Relaxed structures from a DFT study of an O vacancy holding one H in amorphous In-Zn oxide (In:Zn = 1:5)

They can include metastable forms and reference structures, such as a clean host or a free molecule. Learned potentials proposed many of the starting structures, and made any amorphous part.

A periodic cell (HIn12O77Zn60, charge +1), relaxed in r2SCAN:
150
Lattice="12.2385 0 0 0 12.2385 0 0 0 12.2385" pbc="T T T"
Zn 7.606 3.402 0.041
Zn 6.114 6.345 0.012
Zn 8.747 8.125 0.018
O 9.274 10.039 0.073
H 1.609 4.812 0.221
Zn 0.696 6.886 0.32
O 12.026 8.745 0.443
O 2.032 1.734 0.505
O 11.309 3.218 0.453
Zn 10.121 5.019 0.477
Zn 1.198 0.008 0.711
Zn 6.328 0.137 0.714
In 10.273 1.406 0.735
O 6.542 2.038 0.838
Zn 4.137 2.099 0.814
Zn 1.014 3.328 0.832
O 11.484 11.933 1.04
O 8.401 4.629 1.341
O 4.472 0.19 1.434
Zn 3.728 10.557 1.523
O 11.5 6.039 1.557
O 4.337 3.842 1.655
O 6.783 10.64 1.726
Zn 1.08 9.249 1.832
O 1.877 7.435 1.875
Zn 10.895 7.911 1.944
Zn 8.678 10.112 1.912
O 6.062 6.395 2.011
In 4.019 7.114 1.994
O 8.991 8.128 1.998
O 1.892 10.968 2.117
Zn 5.983 4.47 2.342
O 9.217 1.366 2.522
Zn 7.402 2.005 2.551
O 1.283 3.536 2.802
O 4.327 9.047 2.787
Zn 7.682 7.024 2.895
Zn 11.123 11.265 2.884
Zn 11.986 4.751 2.956
O 11.729 9.379 3.047
Zn 3.166 3.972 3.147
Zn 9.005 4.373 3.062
Zn 4.462 0.456 3.361
In 6.086 10.108 3.62
O 7.134 3.701 3.718
O 3.484 5.91 3.687
Zn 1.661 6.709 3.719
O 9.302 10.75 3.663
O 6.405 0.848 3.815
O 11.825 0.601 3.975
O 2.737 0.953 4.042
Zn 1.002 2.012 3.959
Zn 10.336 1.952 4.034
O 10.576 3.821 3.965
Zn 1.654 11.614 3.994
O 8.763 6.013 4.21
O 7.162 8.444 4.194
Zn 8.146 12.216 4.463
O 0.271 5.724 4.642
O 4.412 10.999 4.553
O 4.34 3.341 4.697
Zn 3.488 9.266 4.664
Zn 0.144 8.988 4.804
Zn 6.036 2.414 4.94
O 1.919 8.214 4.974
Zn 10.587 5.979 5.112
In 9.088 9.126 5.101
Zn 4.422 5.201 5.346
O 0.621 10.796 5.395
O 9.486 0.955 5.536
O 10.833 7.963 5.497
O 7.056 10.966 5.523
Zn 3.225 2.054 5.688
In 7.802 4.777 5.664
O 1.367 2.555 5.791
Zn 1.121 4.498 5.91
Zn 6.263 7.802 5.856
In 11.177 12.002 6.022
O 6.074 5.873 6.174
O 4.359 8.29 6.246
Zn 5.247 11.664 6.207
O 7.33 2.85 6.401
Zn 2.628 7.126 6.515
O 2.901 5.191 6.568
O 4.814 1.296 6.728
O 9.54 5.381 6.735
O 9.884 10.462 6.739
O 7.901 8.41 6.767
Zn 8.694 1.562 7.21
Zn 11.834 7.934 7.188
Zn 1.287 10.9 7.29
O 3.164 11.042 7.25
In 7.829 10.498 7.507
O 0.179 4.151 7.578
O 0.123 0.323 7.675
Zn 5.945 2.663 7.739
Zn 8.953 7.033 7.7
Zn 0.67 2.242 7.785
O 1.215 7.112 7.827
Zn 3.406 0.541 8.038
Zn 10.481 4.22 7.98
O 5.764 10.815 8.033
In 4.245 9.367 8.071
Zn 3.267 4.105 8.214
O 0.206 9.616 8.168
Zn 5.818 6.061 8.279
O 9.78 2.511 8.437
O 2.587 2.237 8.454
O 5.181 4.271 8.461
O 8.042 0.12 8.564
O 10.486 7.759 8.601
Zn 10.5 9.76 8.656
O 7.642 6.387 8.974
In 0.838 5.468 9.134
O 5.245 7.788 9.152
Zn 1.153 8.477 9.413
O 8.376 9.614 9.37
In 6.007 0.11 9.53
O 6.542 2.131 9.569
Zn 12.086 0.127 9.705
O 11.126 4.987 9.747
Zn 7.132 8.172 9.73
O 2.922 9.157 9.699
O 2.692 5.059 9.793
O 3.947 0.175 9.926
Zn 8.536 2.104 9.878
O 0.235 2.033 10.005
O 10.838 10.994 10.168
Zn 5.421 3.586 10.329
Zn 10.853 6.904 10.29
Zn 8.323 5.32 10.389
In 2.325 1.687 10.576
Zn 11.064 3.224 10.594
O 0.566 7.073 10.63
In 8.749 11.266 10.65
Zn 4.011 7.957 10.823
Zn 3.068 10.832 10.764
O 9.1 3.656 11.009
O 1.44 11.859 10.985
O 3.885 2.979 11.273
O 6.572 4.795 11.283
O 6.666 11.407 11.268
O 9.102 0.935 11.374
O 9.478 6.531 11.536
Zn 3.167 4.814 11.67
O 6.847 8.09 11.702
O 4.127 9.719 12.047
Zn 11.244 10.322 11.978
O 4.079 6.559 12.145
Zn 6.071 9.766 12.234

A periodic cell (HIn12O77Zn60, charge +1), relaxed in HSE06:
150
Lattice="12.2385 0 0 0 12.2385 0 0 0 12.2385" pbc="T T T"
Zn 7.616 3.409 0.043
Zn 6.102 6.344 0.018
Zn 8.733 8.12 0.017
O 9.261 10.038 0.077
H 1.604 4.811 0.221
Zn 0.691 6.886 0.322
O 11.304 3.199 0.438
O 12.018 8.744 0.438
O 2.027 1.73 0.485
Zn 10.123 5.02 0.473
Zn 1.196 0.002 0.692
Zn 6.316 0.14 0.716
In 10.269 1.403 0.724
O 6.575 2.031 0.844
Zn 4.108 2.097 0.806
Zn 1.002 3.312 0.835
O 11.481 11.941 1.036
O 8.418 4.621 1.344
O 4.471 0.192 1.443
Zn 3.732 10.553 1.528
O 11.502 6.033 1.559
O 4.344 3.817 1.668
O 6.771 10.634 1.742
Zn 1.07 9.244 1.827
O 1.883 7.437 1.874
Zn 10.891 7.909 1.935
Zn 8.66 10.092 1.919
O 6.055 6.391 2.018
In 4.015 7.11 1.994
O 8.985 8.116 1.988
O 1.89 10.962 2.104
Zn 5.981 4.466 2.349
O 9.23 1.361 2.505
Zn 7.412 1.996 2.561
O 1.284 3.535 2.799
O 4.334 9.032 2.788
Zn 7.68 7.024 2.905
Zn 11.116 11.269 2.88
Zn 11.982 4.744 2.966
O 11.726 9.38 3.037
Zn 3.168 3.977 3.144
Zn 9.001 4.37 3.073
Zn 4.467 0.445 3.369
In 6.086 10.091 3.623
O 7.141 3.698 3.72
O 3.487 5.913 3.68
Zn 1.666 6.714 3.722
O 9.299 10.738 3.666
O 6.414 0.849 3.83
O 11.839 0.598 3.976
O 2.74 0.946 4.048
Zn 10.337 1.936 4.023
Zn 1.014 2.022 3.973
O 10.576 3.804 3.957
Zn 1.625 11.63 3.973
O 8.755 6.002 4.217
O 7.171 8.45 4.203
O 4.431 10.983 4.548
Zn 8.149 12.203 4.476
O 0.264 5.729 4.639
O 4.348 3.347 4.7
Zn 3.503 9.244 4.667
Zn 0.136 8.996 4.794
Zn 6.045 2.423 4.938
O 1.912 8.219 4.975
Zn 10.577 5.998 5.116
In 9.08 9.148 5.123
Zn 4.42 5.202 5.351
O 0.606 10.801 5.388
O 9.497 0.945 5.535
O 10.821 7.983 5.501
O 7.063 10.951 5.53
Zn 3.233 2.057 5.679
In 7.802 4.782 5.67
O 1.379 2.569 5.795
Zn 1.119 4.509 5.921
Zn 6.27 7.803 5.866
In 11.178 12.001 6.025
O 6.083 5.874 6.173
Zn 5.253 11.661 6.205
O 4.36 8.293 6.261
O 7.329 2.867 6.403
Zn 2.612 7.133 6.521
O 2.902 5.203 6.57
O 4.816 1.292 6.726
O 9.53 5.386 6.735
O 9.876 10.477 6.742
O 7.902 8.425 6.774
Zn 8.698 1.57 7.2
Zn 11.818 7.944 7.202
Zn 1.286 10.899 7.274
O 3.164 11.037 7.262
In 7.826 10.506 7.516
O 0.184 4.154 7.586
O 0.118 0.322 7.663
Zn 5.946 2.662 7.741
Zn 8.948 7.038 7.707
Zn 0.683 2.242 7.787
O 1.196 7.106 7.827
Zn 3.435 0.535 8.049
Zn 10.485 4.221 7.974
O 5.764 10.818 8.037
In 4.251 9.375 8.072
Zn 3.263 4.108 8.221
O 0.208 9.618 8.165
Zn 5.822 6.055 8.287
O 9.779 2.515 8.426
O 2.594 2.228 8.457
O 5.177 4.267 8.466
O 8.034 0.123 8.554
O 10.473 7.776 8.611
Zn 10.503 9.774 8.655
O 7.64 6.389 8.98
In 0.827 5.475 9.134
O 5.241 7.796 9.146
Zn 1.163 8.474 9.405
O 8.358 9.633 9.373
In 6.023 0.103 9.534
O 6.542 2.118 9.563
Zn 12.089 0.124 9.698
O 11.128 4.99 9.742
Zn 7.126 8.175 9.726
O 2.93 9.161 9.69
O 2.669 5.06 9.784
O 3.972 0.181 9.93
Zn 8.542 2.096 9.87
O 0.244 2.029 9.999
O 10.835 10.994 10.172
Zn 5.428 3.57 10.331
Zn 10.857 6.904 10.286
Zn 8.315 5.325 10.407
In 2.324 1.688 10.566
Zn 11.066 3.223 10.584
O 0.566 7.074 10.627
Zn 3.081 10.838 10.749
In 8.753 11.262 10.658
Zn 4.024 7.975 10.826
O 9.094 3.649 10.995
O 1.454 11.866 10.968
O 3.874 2.981 11.263
O 6.564 4.793 11.29
O 6.677 11.416 11.271
O 9.131 0.924 11.356
O 9.481 6.535 11.532
Zn 3.16 4.822 11.651
O 6.837 8.09 11.698
O 4.135 9.731 12.045
Zn 11.226 10.325 11.989
O 4.074 6.569 12.151
Zn 6.079 9.774 12.235

A periodic cell (In12O78Zn60), relaxed in r2SCAN:
150
Lattice="12.2385 0 0 0 12.2385 0 0 0 12.2385" pbc="T T T"
Zn 7.589 3.558 0.139
Zn 6.166 6.452 0.078
O 9.324 10.128 0.057
O 2.03 1.711 0.262
O 11.228 3.157 0.293
Zn 10.124 5.02 0.393
Zn 0.825 6.654 0.427
O 12.018 8.71 0.394
Zn 6.344 0.246 0.635
Zn 1.202 0.011 0.693
Zn 4.055 2.029 0.726
Zn 0.86 3.202 0.729
O 1.896 4.896 0.713
In 10.216 1.378 0.788
O 6.576 2.133 0.869
O 11.49 11.982 1.097
O 8.448 4.782 1.365
O 4.51 0.239 1.469
O 11.454 6.006 1.559
Zn 3.742 10.647 1.558
O 6.804 10.755 1.71
Zn 10.882 7.909 1.849
Zn 1.036 9.33 1.759
O 1.899 7.549 1.941
Zn 8.692 10.169 1.89
In 3.994 7.192 1.978
O 8.965 8.167 1.984
O 5.971 6.28 2.073
O 1.924 11.009 2.182
O 4.314 3.118 2.403
Zn 2.705 4.214 2.467
O 9.198 1.451 2.592
Zn 7.392 2.062 2.587
Zn 5.698 4.434 2.604
O 0.991 3.304 2.74
O 4.372 9.081 2.788
Zn 11.854 4.668 2.933
Zn 7.625 7.079 2.866
Zn 11.183 11.266 2.915
O 11.706 9.365 3.024
Zn 8.911 4.477 3.102
Zn 4.475 1.151 3.22
O 3.47 5.732 3.55
In 6.044 10.309 3.615
Zn 1.63 6.695 3.688
O 9.295 10.761 3.674
O 7.081 3.736 3.816
O 6.41 0.876 3.851
Zn 0.969 1.813 3.939
O 11.675 0.603 4.037
Zn 10.284 2.017 4.147
O 10.43 3.902 4.082
O 7.088 8.548 4.13
O 2.821 1.054 4.192
Zn 2.203 11.471 4.167
O 8.685 6.13 4.263
Zn 8.195 12.214 4.53
O 0.234 5.706 4.551
O 4.268 10.953 4.637
Zn 3.56 9.126 4.667
Zn 0.192 9.025 4.759
O 1.933 8.146 4.974
In 9.107 9.088 5.037
Zn 6.268 2.318 5.116
Zn 10.555 6.002 5.096
Zn 4.363 5.075 5.268
O 0.753 10.813 5.344
O 10.893 7.969 5.5
O 6.998 11.007 5.534
O 9.466 0.975 5.65
O 1.142 2.548 5.734
O 4.654 3.188 5.657
In 7.779 4.839 5.721
Zn 3.031 2.251 5.796
Zn 6.274 7.811 5.779
Zn 0.963 4.48 5.851
In 11.203 11.977 5.993
O 6.007 5.897 6.143
O 4.354 8.215 6.282
Zn 5.184 11.592 6.273
O 2.792 5.174 6.456
Zn 2.616 7.103 6.524
O 7.463 2.93 6.575
O 7.924 8.403 6.701
O 9.899 10.438 6.7
O 9.534 5.438 6.756
Zn 11.882 7.928 7.199
Zn 1.287 10.858 7.272
O 3.169 10.998 7.286
O 5.18 0.962 7.364
Zn 8.738 1.556 7.37
In 7.832 10.478 7.495
O 0.09 4.156 7.555
O 0.133 0.274 7.666
Zn 0.574 2.22 7.738
Zn 5.853 2.787 7.707
Zn 8.982 7.104 7.732
O 1.268 7.085 7.898
Zn 10.396 4.253 7.999
Zn 3.352 0.495 8.056
O 2.608 2.256 8.119
Zn 3.254 4.157 8.06
In 4.219 9.306 8.098
O 5.798 10.629 8.127
Zn 5.819 6.116 8.235
O 0.24 9.579 8.192
O 8.043 0.089 8.577
O 9.857 2.516 8.623
O 5.099 4.375 8.551
O 10.55 7.745 8.634
Zn 10.511 9.76 8.642
O 7.63 6.435 8.947
In 0.762 5.429 9.121
O 5.208 7.76 9.212
In 5.913 0.189 9.361
O 8.395 9.581 9.36
Zn 1.162 8.469 9.503
O 6.546 2.197 9.598
Zn 12.187 0.064 9.733
Zn 7.09 8.211 9.744
O 2.911 9.22 9.737
O 2.393 4.435 9.843
O 11.074 4.984 9.783
O 0.334 1.99 9.908
O 3.745 0.334 10.012
Zn 8.45 2.169 9.997
O 10.773 11.047 10.084
In 2.42 2.163 10.384
Zn 5.541 3.668 10.359
Zn 8.332 5.405 10.381
Zn 10.94 6.937 10.364
Zn 10.998 3.117 10.461
In 8.715 11.306 10.603
O 0.676 6.974 10.679
Zn 2.947 10.932 10.802
Zn 4.059 8.14 10.9
O 9.041 3.742 11.048
O 1.094 11.357 11.17
O 6.604 11.518 11.176
O 6.594 4.93 11.325
O 9.06 0.954 11.414
O 4.04 3.157 11.417
Zn 3.22 4.995 11.546
O 9.478 6.621 11.513
O 6.846 8.193 11.74
Zn 11.406 10.381 11.87
O 4.13 6.664 12.124
O 4.131 9.837 12.065
Zn 8.79 8.239 12.214
Zn 6.082 9.903 12.217

A periodic cell (HIn12O77Zn60, charge -1), relaxed in r2SCAN:
150
Lattice="12.2385 0 0 0 12.2385 0 0 0 12.2385" pbc="T T T"
Zn 7.694 3.327 0.033
Zn 6.104 6.462 0.028
Zn 6.068 9.91 0.001
O 9.336 10.078 0.064
Zn 10.289 4.865 0.247
O 2.046 1.723 0.297
H 1.71 4.741 0.377
Zn 0.667 6.87 0.353
O 11.978 8.719 0.391
Zn 1.12 0.071 0.701
Zn 6.313 0.246 0.714
Zn 0.9 3.233 0.775
Zn 4.04 2.063 0.885
O 6.493 2.136 0.92
In 10.312 1.718 0.999
O 11.419 12.053 1.092
O 9.093 3.725 1.379
O 4.471 0.186 1.518
O 11.49 5.966 1.531
Zn 3.681 10.62 1.583
O 6.834 10.733 1.716
O 1.907 7.474 1.844
Zn 1.02 9.287 1.781
Zn 10.849 7.853 1.895
O 8.936 8.119 1.949
Zn 8.717 10.131 1.887
O 6.037 6.297 2.025
In 4.036 7.231 2.009
O 1.835 11.002 2.156
O 12.06 2.688 2.378
O 4.235 3.203 2.447
Zn 7.429 2.062 2.588
Zn 5.604 4.482 2.612
O 9.17 1.238 2.809
O 4.371 9.131 2.811
Zn 7.582 7.14 2.909
Zn 11.093 11.262 2.86
Zn 2.657 4.068 3.048
Zn 11.852 4.578 2.972
O 11.691 9.319 3.01
Zn 8.922 4.463 3.067
Zn 4.429 0.639 3.425
O 3.642 5.818 3.608
Zn 1.69 6.596 3.622
In 6.143 10.295 3.637
O 9.31 10.682 3.676
Zn 0.986 2.027 3.763
O 7.054 3.773 3.763
O 6.391 0.869 3.86
Zn 1.533 11.642 4.043
O 11.833 0.437 4.086
Zn 10.44 2.029 4.149
O 2.691 0.968 4.17
O 8.666 6.078 4.156
O 7.096 8.533 4.209
O 10.368 3.948 4.28
Zn 8.312 0.058 4.413
O 0.201 5.744 4.511
Zn 0.153 8.874 4.737
Zn 3.505 9.331 4.695
O 4.474 11.048 4.655
O 1.972 8.143 4.847
Zn 6.19 2.348 5.055
Zn 10.525 5.96 5.095
In 9.071 9.149 5.149
Zn 4.403 5.115 5.346
O 0.653 10.63 5.444
O 10.82 7.94 5.539
O 1.099 2.577 5.622
O 7.195 11.049 5.557
O 9.572 0.976 5.665
Zn 2.989 2.219 5.749
O 4.612 3.2 5.693
In 7.774 4.809 5.661
Zn 1.004 4.512 5.789
Zn 6.231 7.844 5.857
In 11.209 11.923 6.041
O 6.044 5.913 6.203
O 4.325 8.295 6.275
Zn 5.385 11.643 6.286
O 7.446 2.909 6.532
O 2.801 5.231 6.492
Zn 2.588 7.162 6.459
O 9.456 5.473 6.759
O 7.869 8.444 6.795
O 9.908 10.42 6.804
Zn 11.811 7.993 7.238
Zn 8.759 1.573 7.313
Zn 1.297 10.811 7.315
O 3.167 10.985 7.287
O 5.245 0.968 7.407
O 0.111 4.151 7.477
O 0.192 0.253 7.647
In 7.881 10.548 7.584
Zn 0.622 2.208 7.669
Zn 5.902 2.8 7.747
Zn 8.935 7.105 7.753
Zn 10.407 4.254 7.893
O 1.233 7.137 7.853
Zn 3.389 0.491 8.009
O 2.665 2.26 7.985
Zn 3.306 4.144 8.046
In 4.227 9.34 8.115
O 5.828 10.657 8.153
Zn 5.821 6.132 8.273
O 0.193 9.607 8.285
O 9.935 2.491 8.558
O 5.134 4.381 8.616
O 8.077 0.181 8.66
O 10.482 7.782 8.676
Zn 10.474 9.783 8.778
In 0.784 5.43 9.034
O 7.599 6.5 9.025
O 5.192 7.786 9.238
In 5.918 0.218 9.414
Zn 1.152 8.467 9.509
O 8.389 9.675 9.466
Zn 0.004 0.046 9.707
O 6.552 2.22 9.658
O 11.082 5.002 9.651
O 0.457 1.954 9.773
O 2.396 4.433 9.817
Zn 7.073 8.295 9.752
O 2.897 9.222 9.751
O 3.736 0.335 9.998
Zn 8.512 2.086 9.962
O 10.758 11.142 10.139
Zn 11.054 3.063 10.235
Zn 10.874 6.859 10.327
In 2.458 2.144 10.399
Zn 5.541 3.677 10.45
Zn 8.271 5.396 10.391
O 0.649 6.953 10.639
Zn 2.939 10.932 10.825
In 8.737 11.418 10.753
O 9.018 3.746 10.88
Zn 4.019 8.114 10.917
O 1.096 11.365 11.193
O 6.595 11.546 11.23
O 4.011 3.179 11.487
O 6.64 4.861 11.494
O 9.064 1.07 11.615
Zn 3.078 4.944 11.605
O 9.483 6.521 11.59
O 6.825 8.194 11.748
Zn 11.393 10.459 11.926
O 11.417 3.216 12.125
O 4.051 6.598 12.134
O 4.116 9.805 12.084
Zn 8.788 8.196 12.189

A periodic cell (HIn12O77Zn60, charge -1), relaxed in HSE06:
150
Lattice="12.2385 0 0 0 12.2385 0 0 0 12.2385" pbc="T T T"
Zn 7.696 3.336 0.041
Zn 6.09 6.457 0.032
O 9.316 10.073 0.062
O 2.035 1.727 0.302
H 1.675 4.798 0.338
Zn 10.289 4.85 0.259
Zn 0.678 6.84 0.358
O 11.974 8.706 0.382
Zn 1.112 0.061 0.694
Zn 6.298 0.241 0.709
Zn 0.876 3.211 0.825
Zn 4.033 2.073 0.89
O 6.506 2.122 0.915
In 10.304 1.708 1.001
O 11.41 12.039 1.089
O 9.084 3.723 1.385
O 4.466 0.188 1.524
O 11.495 5.951 1.536
Zn 3.684 10.616 1.587
O 6.82 10.724 1.731
O 1.918 7.477 1.844
Zn 1.011 9.276 1.772
Zn 10.85 7.839 1.881
O 8.933 8.105 1.939
Zn 8.699 10.108 1.889
O 6.03 6.318 2.026
In 4.032 7.229 2.011
O 1.836 10.989 2.151
O 11.967 2.623 2.395
O 4.238 3.249 2.41
Zn 7.413 2.059 2.595
Zn 5.612 4.502 2.621
O 9.156 1.234 2.806
O 4.377 9.119 2.813
Zn 7.584 7.146 2.923
Zn 11.091 11.25 2.859
Zn 2.63 4.096 2.958
Zn 11.902 4.562 2.987
O 11.69 9.305 3.002
Zn 8.94 4.443 3.084
Zn 4.428 0.621 3.434
O 3.642 5.831 3.601
Zn 1.691 6.607 3.628
In 6.146 10.283 3.643
Zn 0.982 2.026 3.749
O 9.306 10.665 3.674
O 7.057 3.781 3.766
O 6.383 0.879 3.882
Zn 1.513 11.646 4.035
O 11.839 0.404 4.091
Zn 10.456 2.032 4.115
O 2.687 0.963 4.168
O 8.655 6.068 4.159
O 7.102 8.541 4.221
O 10.386 3.96 4.287
Zn 8.328 0.062 4.409
O 0.199 5.77 4.532
Zn 0.142 8.878 4.733
Zn 3.522 9.309 4.698
O 4.494 11.034 4.658
O 1.968 8.15 4.856
Zn 6.189 2.373 5.059
Zn 10.518 5.968 5.091
In 9.066 9.174 5.171
Zn 4.393 5.115 5.345
O 0.646 10.626 5.448
O 10.803 7.961 5.548
O 1.081 2.595 5.599
O 7.212 11.044 5.556
O 9.591 0.98 5.657
Zn 2.97 2.226 5.737
O 4.597 3.204 5.67
In 7.776 4.82 5.663
Zn 0.992 4.522 5.799
Zn 6.238 7.846 5.87
In 11.214 11.926 6.039
O 6.052 5.914 6.199
O 4.327 8.297 6.292
Zn 5.409 11.647 6.284
O 7.452 2.929 6.529
O 2.801 5.238 6.493
Zn 2.573 7.164 6.462
O 9.449 5.473 6.761
O 7.873 8.46 6.802
O 9.903 10.441 6.805
Zn 8.778 1.583 7.302
Zn 11.796 7.993 7.255
Zn 1.292 10.81 7.308
O 3.164 10.983 7.308
O 5.264 0.967 7.411
O 0.119 4.15 7.493
O 0.183 0.251 7.641
In 7.884 10.561 7.59
Zn 0.635 2.205 7.663
Zn 5.928 2.795 7.762
Zn 8.934 7.106 7.756
O 2.669 2.248 7.939
Zn 10.417 4.259 7.896
O 1.218 7.126 7.854
Zn 3.417 0.491 8.023
Zn 3.308 4.127 8.035
In 4.236 9.353 8.116
O 5.833 10.664 8.155
Zn 5.827 6.123 8.28
O 0.195 9.604 8.288
O 9.933 2.499 8.56
O 5.136 4.373 8.613
O 8.077 0.185 8.651
O 10.471 7.791 8.688
Zn 10.476 9.793 8.775
In 0.788 5.428 9.039
O 7.602 6.496 9.029
O 5.193 7.795 9.224
In 5.936 0.221 9.411
Zn 1.166 8.461 9.5
O 8.38 9.692 9.462
Zn 0.005 0.041 9.708
O 6.558 2.213 9.667
O 11.095 5.003 9.651
Zn 7.075 8.294 9.74
O 2.911 9.222 9.742
O 0.476 1.947 9.772
O 2.394 4.426 9.797
O 3.748 0.354 10.005
Zn 8.524 2.084 9.967
O 10.756 11.137 10.149
Zn 11.067 3.07 10.241
Zn 10.888 6.859 10.328
In 2.452 2.141 10.415
Zn 5.537 3.669 10.45
Zn 8.273 5.404 10.414
O 0.657 6.95 10.634
Zn 2.948 10.935 10.813
In 8.741 11.414 10.757
O 9.018 3.744 10.883
Zn 4.036 8.127 10.915
O 1.11 11.372 11.185
O 6.602 11.549 11.224
O 3.994 3.18 11.475
O 6.633 4.86 11.493
O 9.083 1.056 11.608
Zn 3.065 4.95 11.591
O 9.496 6.521 11.591
O 6.817 8.189 11.734
Zn 11.373 10.453 11.938
O 11.415 3.199 12.133
O 4.05 6.61 12.139
O 4.125 9.816 12.082
Zn 8.773 8.187 12.188
Zn 6.077 9.911 12.235

A periodic cell (HIn12O77Zn60, charge +1), relaxed in r2SCAN:
150
Lattice="12.2385 0 0 0 12.2385 0 0 0 12.2385" pbc="T T T"
Zn 7.576 3.374 0.016
Zn 6.113 6.354 0.018
Zn 8.738 8.121 0.024
Zn 6.061 9.767 0.017
O 9.273 10.031 0.087
Zn 3.138 4.782 0.173
Zn 0.765 6.742 0.33
O 12.032 8.69 0.395
O 2.029 1.749 0.516
O 11.323 3.22 0.452
Zn 10.085 4.995 0.483
Zn 1.18 0.03 0.732
Zn 6.319 0.136 0.734
In 10.283 1.409 0.738
Zn 4.095 2.083 0.788
O 6.473 2.053 0.844
Zn 1.055 3.466 0.777
O 11.473 11.92 1.037
O 8.348 4.594 1.35
O 4.456 0.196 1.44
O 11.48 6.011 1.548
Zn 3.706 10.57 1.532
O 4.325 3.872 1.629
O 6.783 10.646 1.742
Zn 1.062 9.236 1.785
O 1.886 7.448 1.884
Zn 10.903 7.886 1.904
Zn 8.676 10.101 1.926
O 6.068 6.417 2.024
In 4.039 7.182 2.035
O 8.995 8.122 2.001
O 1.867 10.959 2.112
Zn 6.03 4.488 2.302
O 9.201 1.361 2.517
Zn 7.39 2.003 2.541
O 1.281 3.518 2.811
O 4.332 9.095 2.818
Zn 11.978 4.724 2.938
Zn 7.685 7.041 2.912
Zn 11.11 11.247 2.877
O 11.718 9.364 3.019
Zn 8.998 4.362 3.063
Zn 3.148 3.971 3.164
Zn 4.451 0.443 3.372
In 6.092 10.135 3.648
O 7.115 3.693 3.721
O 3.492 5.912 3.669
Zn 1.655 6.704 3.707
O 9.295 10.746 3.681
O 6.399 0.84 3.81
Zn 0.985 1.992 3.946
O 11.813 0.578 3.976
O 2.717 0.927 4.038
Zn 10.328 1.938 4.029
O 10.566 3.807 3.963
Zn 1.618 11.595 3.987
O 8.756 6.003 4.206
O 7.159 8.458 4.213
Zn 8.142 12.219 4.466
O 0.251 5.728 4.618
O 4.415 11.014 4.592
O 4.327 3.325 4.679
Zn 3.475 9.296 4.695
Zn 0.135 8.97 4.775
Zn 6.029 2.407 4.939
O 1.918 8.214 4.966
Zn 10.574 5.988 5.104
In 9.082 9.131 5.126
Zn 4.437 5.21 5.298
O 0.605 10.771 5.403
O 9.482 0.951 5.541
O 10.829 7.966 5.51
O 7.056 10.982 5.553
Zn 3.216 2.021 5.664
In 7.791 4.774 5.663
O 1.359 2.531 5.79
Zn 1.074 4.47 5.859
Zn 6.256 7.808 5.871
In 11.165 11.985 6.022
O 6.062 5.873 6.169
Zn 5.246 11.669 6.243
O 4.35 8.293 6.264
O 7.318 2.844 6.402
O 2.87 5.188 6.471
Zn 2.62 7.126 6.496
O 4.798 1.3 6.746
O 9.526 5.383 6.731
O 7.892 8.409 6.789
O 9.873 10.458 6.766
Zn 8.681 1.548 7.209
Zn 11.831 7.945 7.199
Zn 1.272 10.883 7.298
O 3.148 11.036 7.286
O 0.15 4.135 7.547
In 7.817 10.5 7.534
O 0.108 0.307 7.675
Zn 8.953 7.029 7.718
Zn 0.647 2.224 7.775
Zn 5.963 2.65 7.764
O 1.221 7.103 7.824
Zn 3.279 4.021 7.978
Zn 10.444 4.201 7.969
Zn 3.392 0.538 8.06
In 4.231 9.357 8.097
O 5.747 10.813 8.065
O 0.201 9.604 8.199
Zn 5.801 6.053 8.281
O 9.751 2.5 8.443
O 5.15 4.261 8.435
O 2.567 2.239 8.457
O 8.013 0.133 8.584
O 10.49 7.744 8.627
Zn 10.488 9.746 8.68
O 7.624 6.379 8.974
In 0.775 5.461 9.083
O 5.223 7.77 9.173
Zn 1.145 8.457 9.441
O 8.364 9.611 9.39
In 5.987 0.118 9.557
O 6.503 2.148 9.614
O 2.721 5.056 9.586
Zn 12.068 0.114 9.702
O 11.087 4.977 9.729
Zn 7.115 8.165 9.736
O 2.91 9.147 9.73
Zn 8.519 2.094 9.89
O 3.925 0.201 9.963
O 0.213 2.027 9.984
H 2.875 4.356 10.249
O 10.818 10.992 10.18
Zn 5.36 3.631 10.332
Zn 10.864 6.897 10.333
Zn 8.31 5.314 10.389
In 2.28 1.679 10.595
Zn 11.064 3.23 10.611
O 0.592 7.004 10.621
In 8.736 11.263 10.677
Zn 3.047 10.832 10.783
Zn 3.996 7.948 10.861
O 9.088 3.654 11.021
O 1.416 11.859 10.996
O 3.752 3.142 11.243
O 6.552 4.798 11.284
O 6.651 11.407 11.287
O 9.062 0.937 11.407
O 9.458 6.519 11.543
O 6.839 8.097 11.709
Zn 11.247 10.294 11.983
O 4.116 9.719 12.066
O 4.082 6.567 12.204
